Relaxed structures: P4/mmm BaNb7O9(001) on I41/amd Mo2N(001)

1 cell of BaNb7O9(001) on 1 of Mo2N(001), with [010] along [100]; the film is strained by +1.5% and +1.5% in the plane and −0.8% along its normal. The learned potential PET-MAD placed the film on the substrate, for up to three pairs of terminations. DFT then relaxed up to 6 Å on each side of the interface, with the rest of the substrate held and the rest of the film rigid, and the same atoms of each slab alone.

The interface (BaMo12N6Nb7O9), relaxed in r2SCAN+rVV10:
35
Lattice="4.2552 0 0 0 4.2552 0 0 0 35.84" pbc="T T F"
N 4.229 2.052 6.667
Mo 2.103 2.256 6.962
Mo 4.241 4.224 7.009
Mo 2.103 0.007 8.719
Mo 4.226 2.08 8.836
N 2.089 2.107 8.959
N 2.078 0.001 10.845
Mo 4.222 0.022 10.764
Mo 2.145 2.131 11.029
Mo 4.249 2.127 12.655
Mo 2.147 4.25 12.927
N 0.014 4.253 12.86
N 4.255 2.122 14.702
Mo 2.13 2.128 14.81
Mo 0.049 4.251 14.972
Mo 2.17 4.253 16.713
Mo 0.061 2.124 16.788
N 2.185 2.126 16.87
O 0.055 2.126 18.888
Nb 0.056 4.254 18.893
O 2.184 4.253 18.855
Nb 0.056 2.125 20.94
Nb 2.179 4.252 20.93
O 2.183 2.125 20.963
Nb 0.057 0 23.011
O 0.055 2.127 23.038
O 2.184 4.252 23.033
Nb 0.055 2.121 25.15
O 2.181 2.131 25.081
Nb 2.185 0.002 25.15
Nb 0.054 0.005 27.13
O 2.18 0.004 27.246
O 0.054 2.131 27.248
Ba 2.182 2.132 29.022
O 0.045 0.007 29.154

The strained slab of P4/mmm BaNb7O9(001) alone (BaNb7O9), relaxed in r2SCAN+rVV10:
17
Lattice="4.2552 0 0 0 4.2552 0 0 0 24" pbc="T T F"
O 0.065 2.124 6.886
O 2.193 4.251 6.886
Nb 0.066 4.252 6.994
Nb 0.065 2.123 8.899
Nb 2.193 4.252 8.899
O 2.193 2.124 9.016
O 0.065 2.125 11.05
O 2.193 4.25 11.05
Nb 0.065 4.253 11.055
O 2.191 2.129 13.086
Nb 2.195 0 13.155
Nb 0.065 2.119 13.155
Nb 0.063 0.004 15.134
O 2.189 0.002 15.251
O 0.064 2.129 15.253
Ba 2.191 2.131 17.027
O 0.055 0.005 17.159
